Relaxed structures: C2/m Gd3BiO3(100) on Fm-3m BaO(100)

1 cell of Gd3BiO3(100) on 3 of BaO(100), with [010] along [011]; the film is strained by −0.8% and −0.9% in the plane and +0.6% along its normal. The learned potential PET-MAD placed the film on the substrate, for up to three pairs of terminations. DFT then relaxed up to 6 Å on each side of the interface, with the rest of the substrate held and the rest of the film rigid, and the same atoms of each slab alone.

The interface (21 Ba, 8 Bi, 24 Gd and 45 O atoms), relaxed in r2SCAN+rVV10:
98
Lattice="3.9007 0 0 0 11.702 0 0 0 53.76" pbc="T T F"
Ba 3.9 3.9 6.607
Ba 3.9 7.8 6.607
Ba 3.9 11.701 6.607
O 1.946 1.942 6.745
O 1.946 5.843 6.745
O 1.946 9.743 6.745
O 3.893 0.004 9.279
Ba 1.953 1.954 9.337
O 3.893 3.905 9.279
Ba 1.953 5.855 9.337
O 3.893 7.806 9.279
Ba 1.953 9.755 9.337
Ba 0 0 12.117
O 1.95 1.95 12.117
Ba 0 3.901 12.117
O 1.95 5.851 12.117
Ba 0 7.801 12.117
O 1.95 9.752 12.117
O 0 0 14.875
Ba 1.95 1.95 14.875
O 0 3.901 14.875
Ba 1.95 5.851 14.875
O 0 7.801 14.875
Ba 1.95 9.752 14.875
Ba 0 0 17.633
O 1.95 1.95 17.633
Ba 0 3.901 17.633
O 1.95 5.851 17.633
Ba 0 7.801 17.633
O 1.95 9.752 17.633
Ba 1.958 1.998 20.323
Ba 1.926 9.766 20.348
O 3.884 4.021 20.378
O 3.882 11.563 20.364
Ba 1.921 5.816 20.462
O 3.852 7.818 20.584
O 1.971 1.884 22.715
Ba 0.027 0.152 23.151
Ba 0.018 3.687 23.364
Ba 2.261 7.824 23.466
O 1.97 5.399 23.844
O 1.982 10.342 23.985
O 1.994 2.789 25.666
Gd 1.989 5.125 26.191
Gd 1.99 10.445 26.171
Bi 0.081 7.89 26.266
O 0.041 11.581 26.594
Gd 0.043 2.198 26.695
O 0.041 4.399 26.975
O 1.996 5.705 28.458
O 1.996 10.164 28.694
Gd 1.998 7.871 28.845
Gd 0.045 11.23 29.087
Gd 0.045 4.925 29.225
Bi 1.994 2.088 29.274
O 0.05 7.453 29.914
O 0.048 11.218 31.371
Gd 0.047 1.915 32.023
Bi 1.994 4.825 32.001
Gd 0.047 7.398 32.124
Gd 1.997 10.766 32.444
O 1.996 8.467 32.507
O 1.998 1.195 32.862
O 0.047 2.593 34.218
Gd 0.046 4.722 34.631
O 0.048 7.022 34.562
Gd 1.997 8.092 34.951
Gd 1.996 1.871 35.057
Bi 0.048 10.668 35.073
O 1.997 4.278 35.705
O 1.998 8.085 37.197
Bi 0.044 1.692 37.827
Gd 1.997 10.484 37.849
Gd 1.998 4.265 37.951
O 0.046 5.334 38.334
Gd 0.046 7.633 38.27
O 0.048 9.764 38.689
O 1.997 11.162 40.045
O 1.999 3.889 40.389
Gd 1.996 1.589 40.458
Gd 0.046 4.959 40.777
Bi 1.999 7.535 40.899
Gd 0.046 10.44 40.883
O 0.047 1.145 41.531
O 0.047 4.928 43.016
Gd 0.046 7.429 43.601
Bi 1.995 10.26 43.612
Gd 0.046 1.051 43.752
Gd 1.995 4.513 44.098
O 1.996 2.184 44.247
O 1.998 6.665 44.402
O 0.046 8.012 45.793
O 0.046 0.79 46.158
Gd 0.047 10.163 46.329
Gd 1.996 1.918 46.462
Gd 1.996 7.34 46.508
Bi 0.045 4.465 46.94
O 1.998 9.523 47.147

The strained slab of C2/m Gd3BiO3(100) alone (8 Bi, 24 Gd and 24 O atoms), relaxed in r2SCAN+rVV10:
56
Lattice="3.9007 0 0 0 11.702 0 0 0 34.56" pbc="T T F"
O 1.975 2.839 6.453
Bi 0.025 7.817 6.876
Gd 1.975 5.052 7.151
Gd 1.976 10.3 7.209
Gd 0.025 2.148 7.287
O 0.025 11.497 7.488
O 0.025 4.297 7.893
O 1.975 5.625 9.3
O 1.976 10.124 9.441
Gd 1.975 7.796 9.647
Gd 0.025 11.269 9.922
Bi 1.976 2.053 10.052
Gd 0.025 4.811 10.11
O 0.025 7.4 10.731
O 0.027 11.17 12.2
Bi 1.973 4.777 12.829
Gd 0.026 1.867 12.851
Gd 0.027 7.35 12.953
O 1.976 8.419 13.336
Gd 1.976 10.718 13.272
O 1.978 1.147 13.691
O 0.026 2.545 15.047
O 0.028 6.974 15.391
Gd 0.025 4.674 15.46
Gd 1.976 8.044 15.78
Gd 1.975 1.823 15.886
Bi 0.028 10.62 15.902
O 1.976 4.229 16.533
O 1.977 8.037 18.026
Bi 0.023 1.644 18.656
Gd 1.976 10.435 18.678
Gd 1.977 4.216 18.779
Gd 0.026 7.585 19.098
O 0.025 5.286 19.162
O 0.027 9.716 19.517
O 1.976 11.114 20.873
O 1.978 3.841 21.217
Gd 1.976 1.541 21.286
Gd 0.026 4.911 21.606
Bi 1.978 7.487 21.728
Gd 0.025 10.392 21.712
O 0.026 1.096 22.36
O 0.026 4.88 23.844
Gd 0.026 7.381 24.43
Bi 1.974 10.212 24.441
Gd 0.025 1.002 24.58
Gd 1.975 4.465 24.927
O 1.975 2.136 25.076
O 1.977 6.617 25.231
O 0.025 7.964 26.622
O 0.026 0.742 26.987
Gd 0.027 10.115 27.157
Gd 1.975 1.869 27.291
Gd 1.975 7.291 27.337
Bi 0.025 4.417 27.768
O 1.978 9.475 27.975
